Relaxed surfaces of AuScO2 (R-3m)

Miller indices refer to the conventional cell with roughly a = 3.2 Å, c = 18.2 Å. A slab's termination, or an adsorbate's site, needn't be the most stable one. Unless it was free, the lattice is the bulk crystal's, which may come from another functional.

A (01-12) slab (6 Au, 12 O and 6 Sc atoms), relaxed in r2SCAN:
24
Lattice="3.2474 0 0 0 6.3354 0 0 0 29.5377" pbc="T T F"
O 0 2.719 7.564
Au 0 4.659 8.125
Sc 1.624 1.705 8.181
O 0 0.301 8.606
O 1.624 1.823 10.208
Sc 0 0.523 10.701
Au 1.624 3.769 10.803
O 1.624 5.718 11.371
O 0 1.05 12.79
Au 0 2.996 13.42
Sc 1.624 6.212 13.445
O 0 4.951 14.023
O 1.624 0.229 15.515
Au 1.624 2.184 16.118
Sc 0 5.303 16.093
O 1.624 4.13 16.748
O 0 5.797 18.167
Au 0 1.411 18.735
Sc 1.624 4.657 18.837
O 0 3.357 19.33
O 1.624 4.88 20.932
Au 1.624 0.521 21.413
Sc 0 3.475 21.357
O 1.624 2.461 21.973

A (01-12) slab (8 Au, 16 O and 8 Sc atoms), relaxed in r2SCAN with the first 8 atoms held:
32
Lattice="3.2474 0 0 0 6.3354 0 0 0 34.9104" pbc="T T F"
O 1.624 0.228 15.509
Au 1.624 2.174 16.112
Sc 0 5.342 16.112
O 1.624 4.12 16.715
O 0 5.731 18.195
Au 0 1.342 18.798
Sc 1.624 4.509 18.798
O 0 3.288 19.401
O 0 2.686 7.556
Au 0 4.627 8.119
Sc 1.624 1.673 8.174
O 0 0.268 8.609
O 1.624 1.804 10.201
Sc 0 0.51 10.704
Au 1.624 3.748 10.799
O 1.624 5.697 11.369
O 0 1.029 12.79
Au 0 2.978 13.423
Sc 1.624 6.176 13.437
O 0 4.933 14.036
O 1.624 4.918 20.874
Au 1.624 0.538 21.487
Sc 0 3.675 21.473
O 1.624 2.486 22.12
O 0 4.154 23.542
Au 0 6.103 24.111
Sc 1.624 3.005 24.207
O 0 1.712 24.71
O 1.624 3.248 26.301
Sc 0 1.843 26.737
Au 1.624 5.223 26.791
O 1.624 0.83 27.354
